Relaxed structures from a DFT study of these cases:
- the reaction Hf(SCH3)* + Cl* + CH3SH(g) → Hf(SCH3)2* + HCl(g) at a top Hf atom (originally bonded to 4 O and 3 Cl) on chlorinated monoclinic HfO2(-111), with 9.2 Cl per nm²
- the reaction Hf(SCH3)2* + 2 Cl* → Hf vacancy + HfCl2(SCH3)2(g) at a top Hf atom (originally bonded to 4 O and 3 Cl) on chlorinated monoclinic HfO2(-111), with 9.2 Cl per nm²
- the reaction Hf* + 4 Cl* → Hf vacancy + HfCl4(g) at a top Hf atom (originally bonded to 4 O and 3 Cl) on chlorinated monoclinic HfO2(-111), with 9.2 Cl per nm²
- the reaction Hf* + 4 Cl* + 2 CH3SH(g) → Hf vacancy + HfCl2(SCH3)2(g) + 2 HCl(g) at a top Hf atom (originally bonded to 4 O and 3 Cl) on chlorinated monoclinic HfO2(-111), with 9.2 Cl per nm²
- a top Hf atom (originally bonded to 4 O and 3 Cl) carrying 1 SCH3 (the surface has 1 Cl fewer) on chlorinated monoclinic HfO2(-111), with 9.2 Cl per nm²
- a top Hf atom (originally bonded to 4 O and 3 Cl) carrying 2 SCH3 (the surface has 2 Cl fewer) on chlorinated monoclinic HfO2(-111), with 9.2 Cl per nm²

They can include metastable forms and reference structures, such as a clean host or a free molecule. Learned potentials proposed many of the starting structures, and made any amorphous part.

A molecule (2 C, 2 Cl, 6 H, 1 Hf and 2 S atoms), relaxed in r2SCAN+rVV10:
13
pbc="F F F"
Hf 0.174 -0.971 0.16
Cl 0.409 -0.194 2.35
Cl 1.627 -2.726 -0.262
S 0.614 0.809 -1.358
C 2.31 1 -0.681
H 3.023 0.852 -1.489
H 2.544 0.278 0.109
H 2.409 1.997 -0.26
S -2.039 -1.704 -0.262
C -2.667 -0.084 0.337
H -3.294 0.344 -0.442
H -3.237 -0.243 1.249
H -1.871 0.639 0.551

A molecule (2 C, 2 Cl, 6 H, 1 Hf and 2 S atoms), relaxed in r2SCAN+rVV10:
13
pbc="F F F"
Hf -0.206 0.65 1.648
Cl -0.991 -1.502 2.059
Cl 0.14 1.929 3.536
S -1.786 1.797 0.28
C -1.555 0.588 -1.08
H -2.537 0.241 -1.394
H -1.038 1.072 -1.904
H -0.981 -0.295 -0.778
S 1.9 0.457 0.521
C 1.766 -1.018 -0.56
H 1.308 -0.744 -1.508
H 1.199 -1.811 -0.08
H 2.781 -1.364 -0.74
